Relaxed structures: amorphous Zn77Sn23 oxide

A learned potential made each cell by melting and quenching, and DFT then relaxed it at 0 K.

A cell of the glass, with its volume free (O54Sn10Zn34), relaxed in r2SCAN+rVV10:
98
Lattice="10.6539 0 0 0 10.6539 0 0 0 10.6539" pbc="T T T"
Sn 6.711 9.68 0.094
Zn 3.836 2.625 0.185
O 2.963 4.357 0.232
O 0.289 5.437 0.316
O 8.208 5.618 0.619
Zn 9.689 6.885 0.636
O 4.747 9.331 0.624
Zn 6.359 6.559 0.677
O 3.204 0.9 0.81
O 1.117 2.444 0.943
Zn 9.915 10.134 0.983
O 7.154 0.592 1.279
Sn 1.426 4.374 1.505
O 7.075 8.216 1.452
O 5.107 2.974 1.646
O 10.119 8.316 1.756
Zn 9.657 2.516 1.88
Sn 1.766 0.995 2.227
O 2.209 9.631 2.216
O 10.383 0.655 2.441
O 5.876 5.687 2.394
Zn 4.372 9.503 2.513
Zn 7.821 5.054 2.553
Sn 6.369 1.736 2.688
O 7.957 3.124 2.724
O 2.727 5.247 2.808
Zn 8.408 8.128 2.796
O 0.074 3.943 2.954
Sn 4.549 4.338 3.035
Zn 0.82 8.454 3.019
O 5.151 0.303 3.558
O 2.42 2.156 3.689
O 7.997 6.503 3.885
Zn 3.166 6.816 3.934
O 4.444 8.215 3.902
Zn 5.974 6.913 4.072
Zn 9.506 0.088 4.19
O 7.763 0.943 4.234
O 5.344 2.886 4.194
O 9.484 8.785 4.353
Zn 8.431 2.789 4.633
Zn 0.982 3.234 4.58
O 1.513 7.641 4.607
O 4.543 5.548 4.725
Zn 3.869 1.329 4.835
Zn 6.528 10.259 4.855
O 0.326 0.479 5.319
O 6.724 8.381 5.333
Zn 0.857 6.002 5.371
Zn 1.227 9.434 5.524
O 7.42 3.929 5.749
Sn 8.509 7.533 5.687
O 2.983 10.351 5.68
O 9.975 3.157 5.804
O 1.921 4.506 5.802
Zn 4.382 8.989 5.786
Zn 5.533 3.656 6.02
O 9.837 6.104 6.111
Zn 3.536 5.551 6.522
O 4.244 2.159 6.589
O 5.689 10.407 6.65
Zn 10.424 1.564 6.796
O 4.074 7.523 6.994
Sn 8.754 4.545 7.06
Zn 2.257 0.476 7.327
O 7.616 6.332 7.321
O 8.82 8.875 7.277
O 5.097 4.897 7.403
O 1.145 9.221 7.53
Zn 1.503 3.928 7.672
Zn 7.075 9.596 7.681
Zn 5.643 6.756 8
Sn 4.985 1.064 8.072
O 1.39 2.053 8.067
Zn 2.569 7.975 8.064
O 2.295 5.734 8.25
O 9.607 0.793 8.315
O 10.274 4.522 8.41
O 7.751 3.607 8.668
Sn 10.178 9.537 8.725
O 3.527 10.472 8.728
Zn 8.243 7.338 8.843
Zn 5.886 4.183 9.033
O 6.656 0.381 9.078
Zn 0.643 6.103 9.123
O 6.589 8.293 9.138
Zn 8.086 1.673 9.372
O 4.99 2.536 9.363
O 10.059 7.548 9.381
Zn 0.429 1.751 9.78
O 5.367 5.902 9.865
Zn 3.437 5.977 9.953
O 2.575 7.847 10.014
Zn 9.099 4.274 10.124
O 8.737 9.734 10.22
O 0.838 10.342 10.225
O 9.374 2.406 10.618
Sn 2.885 9.759 10.551

A cell of the glass, with its volume free (O54Sn10Zn34), relaxed in r2SCAN+rVV10:
98
Lattice="10.6807 0 0 0 10.6807 0 0 0 10.6807" pbc="T T T"
O 4.456 4.284 0.099
O 9.855 0.999 0.291
Zn 4.467 8.846 0.338
Zn 7.608 8.9 0.402
Sn 0.043 9.879 0.498
Zn 8.128 1.56 0.628
O 1.172 8.223 0.705
O 1.929 5.551 0.907
O 1.469 2.679 0.985
O 7.041 7.063 1.011
Zn 2.926 1.099 1.12
O 9.754 5.49 1.057
Zn 10.249 7.251 1.215
O 4.358 7.054 1.269
Zn 0.532 4.348 1.536
Zn 5.805 0.681 1.633
Sn 7.914 5.052 1.604
O 7.616 10.436 1.579
O 4.226 10.147 1.692
O 8.259 3.095 1.859
O 1.293 0.129 1.969
O 4.326 2.127 2.148
Zn 4.348 4.055 2.107
Zn 2.717 6.463 2.411
O 9.926 8.934 2.371
O 6.049 4.941 2.597
Zn 5.949 6.951 2.67
Zn 0.74 1.908 2.82
Zn 8.801 10.448 3.126
Zn 3.735 9.176 3.295
Zn 0.932 9.499 3.354
Zn 7.808 2.33 3.538
O 0.422 4.002 3.452
O 3.293 4.914 3.507
O 8.208 6.012 3.489
O 6.349 1.068 3.61
O 2.245 7.946 3.598
O 9.737 1.365 3.899
O 5.387 8.215 3.871
Sn 4.372 1.737 4.114
Zn 8.963 7.747 4.09
O 2.362 2.124 4.196
Zn 6.245 9.915 4.347
Zn 6.66 4.753 4.526
Zn 9.757 5.058 4.511
O 8.105 9.361 4.59
O 4.219 10.528 4.685
Sn 1.989 4.025 4.766
O 8.325 3.646 4.967
O 10.415 6.861 4.954
O 5.358 3.106 5.17
O 0.804 9.54 5.286
Sn 1.521 7.639 5.577
Zn 5.251 7.52 5.673
Sn 9.572 2.209 5.791
O 0.178 3.835 6.048
O 1.997 5.725 5.98
O 5.83 5.739 5.985
O 7.903 1.226 6.35
O 3.451 8.068 6.329
Zn 7.903 9.962 6.48
Zn 4.598 4.341 6.604
O 6.042 9.158 6.625
Zn 4.179 10.078 6.609
O 2.883 3.506 6.679
Zn 6.313 2.159 6.76
O 10.679 1.373 7.151
Sn 0.538 10.168 7.251
O 2.486 0.035 7.365
O 4.917 1.078 7.546
O 0.928 8.09 7.6
O 9.347 9.398 7.578
Sn 1.234 4.679 7.665
Zn 6.895 5.467 7.769
Zn 3.016 1.888 7.923
O 6.061 3.749 7.925
O 7.896 7.052 7.902
Zn 3.563 7.138 8.002
Zn 6.443 8.297 8.333
Sn 9.746 7.543 8.371
O 10.361 5.653 8.465
O 5.372 6.606 8.724
O 2.573 5.675 8.82
O 1.569 3.107 8.939
Zn 5.37 0.469 9.334
Zn 2.714 10.083 9.254
O 0.819 10.492 9.4
O 3.33 8.343 9.544
Zn 5.934 3.263 9.813
O 3.5 1.044 9.921
O 6.078 9.363 9.892
Zn 0.581 1.844 9.966
Zn 2.024 6.974 10.227
O 9.398 8.399 10.275
Zn 2.562 4.057 10.393
O 7.074 4.782 10.422
O 6.37 1.596 10.565
Sn 5.496 6.042 10.611

A cell of the glass, with its volume free (O54Sn10Zn34), relaxed in r2SCAN+rVV10:
98
Lattice="10.7047 0 0 0 10.7047 0 0 0 10.7047" pbc="T T T"
O 9.473 8.841 0.043
Zn 4.23 2.696 0.142
O 9.384 5.431 0.131
O 1.624 8.598 0.093
O 8.87 1.359 0.261
O 6.967 9.853 0.641
Zn 0.066 1.395 0.72
O 4.022 9.768 0.764
O 5.553 1.422 0.901
O 4.211 6.652 1.16
O 1.718 0.8 1.382
O 7.181 6.862 1.38
Zn 2.999 8.112 1.472
Zn 0.163 8.645 1.479
O 8.105 3.7 1.626
Zn 3.279 4.878 1.634
O 1.536 5.474 1.613
Zn 8.45 0.037 1.699
O 4.592 3.609 1.876
Sn 8.628 5.624 2.013
Zn 6.475 2.791 2.081
Sn 5.466 10.459 2.087
Zn 5.537 6.94 2.622
O 10.032 7.007 2.586
O 9.81 9.875 2.661
O 1.877 8.764 2.878
O 7.076 0.724 2.972
Zn 2.188 0.034 3.059
O 5.553 8.785 3.203
Zn 0.97 6.147 3.253
O 4.094 0.602 3.393
Zn 4.131 2.565 3.474
Zn 9.257 8.329 3.814
O 8.067 5.418 3.883
O 6.053 2.972 4.144
O 2.677 3.542 4.166
O 4.895 5.99 4.193
Zn 10.326 0.136 4.317
O 1.308 1.003 4.467
Zn 6.333 4.848 4.696
Zn 1.752 8.343 4.807
O 9.114 1.442 4.881
Sn 7.166 1.484 4.907
Zn 3.298 5.236 4.937
O 1.698 6.393 4.956
Zn 6.208 8.708 4.999
O 10.645 9.048 5.162
Zn 4.047 0.074 5.304
O 8.074 8.275 5.298
Zn 9.048 5.126 5.511
O 6.014 0.016 5.622
Sn 1.657 2.611 5.655
O 10.592 3.882 5.74
O 2.98 9.264 5.939
O 7.199 5.138 6.438
O 3.097 1.279 6.511
Zn 9.52 2.388 6.649
O 9.902 6.479 6.646
O 2.433 4.317 6.686
Zn 0.884 5.49 6.718
O 7.555 2.242 6.788
Sn 9.537 8.457 6.76
O 5.78 8.336 6.89
O 0.594 1.695 7.206
Zn 1.756 10.445 7.16
Zn 3.895 8.324 7.341
Zn 6.8 10.105 7.358
Zn 6.774 6.803 7.478
O 4.949 3.233 7.615
O 8.687 10.054 7.675
Sn 6.833 3.755 7.94
O 0.519 8.928 7.892
Zn 4.317 1.445 8.025
Zn 3.456 4.285 8.224
O 8.903 4.011 8.44
O 3.389 6.888 8.528
Zn 9.506 5.888 8.641
O 8.314 7.45 8.621
O 5.805 0.333 8.725
O 3.175 9.821 8.688
O 6.198 5.501 8.891
O 0.76 5.864 8.864
Zn 1.132 2.239 8.969
Zn 1.538 7.648 9.04
Zn 9.929 9.934 9.195
O 3.031 1.735 9.635
O 0.585 0.447 9.681
Zn 4.931 9.622 9.665
O 6.933 2.939 9.813
O 5.791 7.951 9.803
Sn 4.693 6.263 9.922
O 3.631 4.529 10.119
Zn 6.909 1.008 10.188
O 0.196 3.172 10.435
Sn 8.823 3.406 10.416
Sn 2.358 10.547 10.42
Sn 7.672 8.072 10.508
Zn 0.755 5.1 10.634

A cell of the glass, with its volume free (O57Sn11Zn35), relaxed in r2SCAN+rVV10:
103
Lattice="10.8565 0 0 0 10.8565 0 0 0 10.8565" pbc="T T T"
O 5.367 8.088 0.081
Zn 6.826 0.543 0.266
Zn 9.141 8.759 0.332
O 2.253 0.976 0.354
Zn 1.069 7.432 0.43
O 8.45 1.581 0.521
O 1.941 4.212 0.534
O 5.141 1.774 0.595
Zn 3.602 5.454 0.796
O 2.019 9.006 1.084
O 10.67 6.245 1.214
O 10.476 10.193 1.307
Zn 2.215 2.456 1.449
Sn 0.085 4.212 1.557
Zn 6.356 8.792 1.585
Zn 9.806 1.052 1.771
O 8.224 8.121 1.996
O 0.349 2.32 2.13
O 6.329 10.713 2.117
O 9.004 4.466 2.187
Zn 8.984 6.386 2.385
Sn 4.936 1.355 2.538
O 3.511 6.248 2.542
Zn 0.997 9.497 2.649
O 3.458 2.654 2.893
Zn 8.17 3.115 3.187
O 1.018 4.676 3.355
Zn 1.769 6.491 3.356
O 5.773 8.113 3.418
O 6.456 2.216 3.543
O 9.089 1.264 3.583
Zn 7.448 0.354 3.667
O 0.63 7.92 3.927
Zn 7.721 8.272 3.91
O 4.346 0.163 4.034
O 1.398 10.69 4.145
Sn 4.641 6.527 4.179
Zn 2.577 3.741 4.276
Zn 10.819 1.06 4.437
O 6.013 5.025 4.373
O 8.695 6.712 4.356
Zn 10.662 4.132 4.793
O 3.472 8.326 4.759
Zn 5.607 3.238 5.014
O 8.788 3.692 4.991
Sn 5.156 9.396 5.023
O 7.24 9.827 5.008
O 3.129 5.492 5.138
Zn 2.915 0.893 5.2
Zn 1.716 9.079 5.199
Zn 7.709 5.359 5.303
Zn 10.235 7.285 5.357
O 0.843 2.542 5.456
O 3.786 2.733 5.66
O 5.578 7.368 5.906
O 0.212 5.622 6.001
Zn 8.672 2.109 6.067
O 9.857 0.588 6.322
Zn 1.946 6.346 6.443
O 6.724 2.208 6.453
Zn 8.687 9.906 6.633
O 4.646 10.563 6.633
O 2.036 0.412 6.898
O 1.65 8.222 6.954
O 9.486 8.169 7.015
O 8.263 5.284 7.239
O 5.359 4.627 7.349
Sn 0.583 1.663 7.385
Sn 3.549 3.607 7.442
Zn 10.187 4.791 7.512
Sn 4.835 6.59 7.587
Zn 2.976 9.661 7.621
Sn 5.879 0.906 7.742
Zn 7.103 3.864 7.725
O 9.747 2.878 7.788
O 7.189 10.197 7.805
O 3.058 5.567 7.928
Zn 8.392 7.01 8.134
O 1.723 3.241 8.176
Zn 0.246 7.964 8.253
O 4.331 8.364 8.387
O 4.498 2.259 8.633
O 6.509 7.1 8.575
O 0.138 6.007 8.81
O 7.238 2.521 9.136
Sn 6.191 9.03 9.242
O 10.765 0.9 9.299
O 5.387 0.014 9.52
Zn 1.723 5.038 9.532
O 2.604 9.965 9.484
Sn 9.241 2.259 9.707
Zn 3.712 0.841 10.04
O 10.808 8.685 10.008
Zn 5.655 3.198 10.25
O 8.342 6.934 10.225
Zn 9.746 5.736 10.293
O 2.6 6.641 10.429
Zn 3.449 8.388 10.444
O 10.12 3.853 10.495
O 7.569 9.674 10.547
Zn 6.516 6.364 10.558
Sn 0.993 10.383 10.622
O 5.282 4.964 10.75

A cell of the glass, with its volume free (O54Sn10Zn34), relaxed in r2SCAN+rVV10:
98
Lattice="10.5964 0 0 0 10.5964 0 0 0 10.5964" pbc="T T T"
O 2.318 1.884 0.028
Zn 3.191 0.152 0.452
Zn 0.477 1.698 0.555
Zn 2.5 3.806 0.614
O 6.827 5.648 0.57
Zn 0.659 6.301 0.615
O 5.058 0.712 0.812
O 9.51 6.88 0.941
O 4.661 8.274 0.891
O 7.233 8.422 1.174
O 4.31 4.143 1.286
Zn 7.009 2.285 1.384
O 7.933 0.655 1.475
Zn 5.85 6.912 1.634
O 1.186 4.706 1.659
O 1.878 7.571 1.661
O 9.945 9.661 1.748
Zn 6.373 10.083 1.665
O 0.224 1.846 2.402
Sn 8.812 8.11 2.355
Zn 1.097 9.234 2.375
O 2.675 10.446 2.376
Zn 3.696 8.646 2.61
Zn 4.464 0.962 2.721
O 6.031 2.452 2.948
Zn 9.18 0.726 2.994
Zn 0.163 3.64 3.076
Zn 1.864 6.167 3.075
Sn 4.731 3.954 3.331
O 5.514 5.894 3.292
O 5.295 9.725 3.314
Zn 1.622 1.121 3.721
O 8.565 6.743 3.72
O 3.539 2.175 3.891
O 8.173 9.513 3.941
O 2.86 7.693 4.108
O 3.149 4.922 4.166
O 8.769 2.163 4.312
O 0.507 5.174 4.256
O 0.657 9.963 4.309
Zn 6.953 5.959 4.595
Zn 6.949 2.337 4.724
O 0.911 2.538 4.998
Zn 4.141 6.58 4.971
Sn 6.347 9.33 4.956
O 5.803 3.874 5.199
Zn 9.829 6.247 5.192
Zn 2.066 9.019 5.282
Zn 9.627 9.578 5.424
Sn 1.892 4.163 5.543
O 5.777 7.472 5.636
O 6.139 0.681 5.651
Zn 4.044 1.361 5.67
Zn 9.83 2.23 5.944
O 3.578 10.129 5.921
O 8.134 5.701 6.095
O 9.952 7.858 6.369
O 3.235 2.992 6.646
O 7.473 9.144 6.62
O 9.324 0.494 6.755
O 3.997 5.812 6.82
O 1.218 5.403 6.913
Zn 4.987 3.941 7.021
Zn 7.767 4.161 7.123
O 1.849 8.482 7.184
Zn 8.21 7.343 7.258
Sn 7.363 0.385 7.36
O 9.5 3.322 7.608
O 7.026 2.32 7.659
O 1.653 0.846 7.791
Sn 5.383 6.87 7.843
Sn 3.136 9.865 7.922
O 6.297 5.006 8.164
Sn 0.296 7.772 8.237
Zn 10.537 0.323 8.344
Zn 0.055 4.651 8.333
O 4.751 8.7 8.307
O 4.241 0.903 8.373
Zn 2.673 5.611 8.365
Sn 2.739 2.322 8.611
O 9.551 6.253 8.656
O 7.041 7.519 8.855
Zn 8.444 2.571 9.15
O 4.457 3.305 9.086
O 9.879 9.252 9.098
O 1.737 4.003 9.211
O 7.051 10.577 9.324
O 4.273 6.173 9.54
O 1.53 6.799 9.513
Zn 5.635 1.513 9.614
O 2.491 9.509 9.812
O 9.762 1.369 9.858
Zn 6.002 8.922 9.879
Sn 5.511 4.602 10.165
Zn 8.224 6.564 10.151
O 6.917 3.026 10.284
Zn 3.065 7.732 10.467
Zn 8.882 10.251 10.573

A cell of the glass, with its volume free (O54Sn10Zn34), relaxed in r2SCAN+rVV10:
98
Lattice="10.5938 0 0 0 10.5938 0 0 0 10.5938" pbc="T T T"
Sn 6.771 6.574 0.011
Zn 7.498 1.497 0.201
O 5.026 5.342 0.169
Zn 1.207 5.723 0.328
O 1.355 9.422 0.323
Zn 0.077 0.294 0.445
O 7.995 8.197 0.404
Zn 5.138 3.48 0.614
Zn 10.252 3.378 0.971
O 5.48 7.688 1.078
Zn 9.858 8.214 1.094
O 4.345 10.364 1.053
O 0.888 1.902 1.162
Sn 3.896 6.527 1.442
Zn 6.197 9.322 1.528
Zn 2.695 9.619 1.688
O 6.84 0.463 1.799
O 8.587 2.657 1.751
O 2.4 5.263 1.827
O 7.279 5.626 1.814
O 9.804 10.094 2.133
Zn 5.014 1.11 2.305
O 10.245 4.814 2.311
O 4.902 3 2.525
O 3.122 7.996 2.645
Zn 8.566 0.858 2.655
O 0.114 7.579 2.741
Zn 1.672 1.976 2.853
Sn 8.407 4.364 2.899
O 2.123 0.124 3.208
Zn 1.106 5.805 3.246
O 4.726 5.919 3.341
Zn 6.628 6.682 3.327
Zn 0.591 9.507 3.362
Zn 3.623 4.181 3.551
O 5.881 8.504 3.612
O 1.865 3.513 3.876
Zn 9.377 7.612 4.115
O 8.339 5.984 4.238
O 5.123 0.686 4.34
Zn 5.676 2.629 4.432
O 7.449 3.362 4.369
Sn 3.956 7.507 4.424
O 8.012 0.678 4.551
Zn 3.233 0.31 4.862
O 2.165 6.504 4.889
Sn 6.578 9.878 4.881
O 0.132 8.804 5.167
O 9.946 3.425 5.335
O 4.412 3.726 5.393
O 8.104 8.547 5.392
Zn 1.261 2.884 5.589
O 3.41 9.071 5.589
O 1.853 1.089 5.891
Sn 8.459 2.226 5.853
Zn 9.089 5.195 5.909
O 5.182 7.036 5.993
Zn 5.48 5.127 6.116
Zn 1.718 8.301 6.169
Zn 1.813 5.717 6.642
Sn 9.544 9.325 6.693
O 7.353 5.354 6.819
O 6.019 9.676 6.769
O 6.732 2.441 6.879
O 9.174 0.64 6.961
Zn 6.936 7.377 7.139
Zn 3.773 3.162 7.248
O 1.913 3.888 7.204
O 10.405 5.884 7.176
Zn 4.45 8.531 7.415
Zn 5.996 0.832 7.566
Zn 2.069 0.489 7.663
O 2.66 7.186 7.713
O 0.734 9.212 7.751
O 4.078 1.353 7.879
O 9.008 3.184 7.951
O 5.035 4.517 8.037
Zn 0.161 4.104 8.15
O 8.514 8.308 8.088
Sn 7.087 3.991 8.369
Zn 9.778 1.485 8.631
Zn 9.443 6.623 8.743
O 5.819 7.339 8.814
O 3.316 9.595 8.782
Zn 4.232 6.085 8.924
O 1.038 1.328 9.025
Sn 1.759 8.285 9.307
O 6.236 0.146 9.435
O 8.029 5.473 9.501
Zn 7.789 9.5 9.542
Sn 4.284 0.52 9.77
O 8.966 0.44 10.037
O 6.6 2.957 9.995
O 0.635 4.124 10.022
O 0.147 7.175 10.075
Zn 1.913 2.615 10.172
O 2.887 6.879 10.28
O 3.729 2.275 10.537
